Relaxed surfaces of PdGa2 (Fm-3m)

Miller indices refer to the conventional cell with roughly a = 5.9 Å. A slab's termination, or an adsorbate's site, needn't be the most stable one. Unless it was free, the lattice is the bulk crystal's, which may come from another functional.

A (210) slab (40 Ga and 20 Pd atoms), relaxed in r2SCAN:
60
Lattice="7.2509 0 0 -2.417 10.809 0 0 0 27.5182" pbc="T T F"
Ga 2.99 3.789 8.082
Ga 1.375 5.885 8.14
Pd -0.892 7.049 8.066
Pd 4.16 1.532 8.2
Ga 3.937 6.351 8.187
Ga 6.472 0.68 8.461
Ga 1.717 1.461 8.647
Ga 4.644 8.886 8.557
Pd 0.464 3.687 9.062
Pd 2.171 8.171 9.053
Ga 5.26 3.063 9.727
Ga 1.177 10.494 9.736
Ga -1.145 5.52 9.99
Ga -0.141 8.212 10.105
Pd -1.469 10.406 10.404
Pd 3.624 4.948 10.461
Ga 3.499 9.399 11.029
Ga 0.296 1.965 11.091
Pd 5.197 1.012 11.326
Ga 1.278 4.509 11.272
Ga 2.358 6.986 11.259
Pd -0.034 6.54 12.08
Ga 2.576 0.592 12.227
Ga 3.85 3.05 12.171
Ga -1.315 8.75 12.437
Ga 4.812 5.896 12.522
Pd 1.497 2.854 13.166
Pd 3.588 8 13.232
Ga 6.154 2.212 13.548
Ga 2.429 10.312 13.452
Ga -0.111 4.814 13.97
Ga 1.197 7.522 14.066
Pd 0.037 9.835 14.286
Pd 4.545 4.172 14.352
Ga 1.23 1.13 14.996
Ga 4.941 9.084 15.081
Ga 2.193 3.976 15.347
Ga 3.467 6.434 15.291
Pd 6.076 0.485 15.438
Ga 4.765 2.517 16.246
Pd 0.845 6.014 16.192
Ga 3.685 0.04 16.259
Ga 5.746 5.061 16.427
Ga 0.127 8.436 16.489
Pd 2.418 2.078 17.057
Pd 5.095 7.428 17.115
Ga 3.767 9.623 17.413
Ga -0.063 1.506 17.528
Ga 0.782 3.963 17.791
Ga 2.449 7.34 17.782
Pd 5.578 3.338 18.457
Pd 1.454 9.664 18.466
Ga 4.325 5.565 18.871
Ga -1.019 8.949 18.961
Ga -0.43 6.346 19.057
Ga 2.106 0.675 19.331
Pd 1.882 5.494 19.319
Ga 4.667 1.141 19.378
Ga 3.053 3.237 19.436
Pd 4.517 10.786 19.453

A (311) slab (54 Ga and 27 Pd atoms), relaxed in r2SCAN:
81
Lattice="7.2509 0 0 3.6254 12.0242 0 0 0 31.2379" pbc="T T F"
Ga 2.695 1.371 8.755
Pd 1.823 3.817 8.81
Ga 3.904 5.378 8.756
Pd 3.033 7.825 8.814
Ga 5.11 9.387 8.758
Pd 4.239 11.834 8.811
Ga 5.336 0.574 8.941
Ga 6.545 4.583 8.942
Ga 7.755 8.588 8.946
Ga 7.291 2.17 9.744
Ga 8.5 6.176 9.748
Ga 9.709 10.186 9.746
Pd 4.685 2.958 9.817
Pd 5.893 6.967 9.82
Pd 7.1 10.973 9.812
Ga 2.588 3.585 11.109
Ga 3.796 7.591 11.112
Ga 5.005 11.597 11.108
Ga 3.662 1.077 11.546
Ga 4.869 5.084 11.549
Ga 6.077 9.095 11.55
Pd 1.129 1.835 12.11
Pd 2.333 5.845 12.116
Pd 3.542 9.852 12.114
Ga 5.925 2.586 12.253
Ga 7.13 6.595 12.254
Ga 8.339 10.603 12.251
Ga 8.432 4.003 13.45
Ga 7.227 -0.001 13.451
Ga 9.644 8.014 13.454
Pd 4.841 0.727 13.759
Pd 6.049 4.737 13.762
Pd 7.26 8.745 13.761
Ga 2.45 1.447 14.286
Ga 3.659 5.457 14.289
Ga 4.868 9.464 14.289
Ga 4.869 2.905 15.181
Ga 6.078 6.916 15.181
Ga 7.286 10.923 15.182
Pd 2.416 3.643 15.616
Pd 3.626 7.652 15.622
Pd 4.834 11.66 15.619
Ga 6.007 0.373 16.055
Ga 7.215 4.38 16.056
Ga 8.425 8.39 16.057
Ga 1.174 1.831 16.949
Ga 2.384 5.838 16.949
Ga 3.592 9.848 16.952
Pd 6.033 2.55 17.477
Pd 7.244 6.558 17.475
Pd 8.452 10.568 17.478
Ga 3.649 3.281 17.783
Ga 4.861 7.293 17.788
Ga 6.066 11.296 17.787
Ga 4.955 0.693 18.987
Ga 6.163 4.7 18.984
Ga 7.369 8.709 18.985
Pd 2.5 1.443 19.123
Pd 3.71 5.451 19.122
Pd 4.914 9.461 19.128
Ga 7.217 2.201 19.688
Ga 8.424 6.211 19.689
Ga 9.631 10.219 19.692
Ga 2.247 3.705 20.126
Ga 3.454 7.71 20.129
Ga 4.663 11.722 20.13
Pd 6.193 0.322 21.426
Pd 7.4 4.328 21.417
Pd 8.608 8.338 21.421
Ga 3.585 1.109 21.491
Ga 4.793 5.12 21.49
Ga 6.002 9.126 21.494
Ga 5.538 2.707 22.292
Ga 6.749 6.712 22.296
Ga 7.957 10.722 22.297
Pd 3.01 3.47 22.424
Pd 4.219 7.478 22.428
Pd 5.429 11.485 22.427
Ga 0.932 1.909 22.48
Ga 2.138 5.917 22.482
Ga 3.348 9.925 22.483
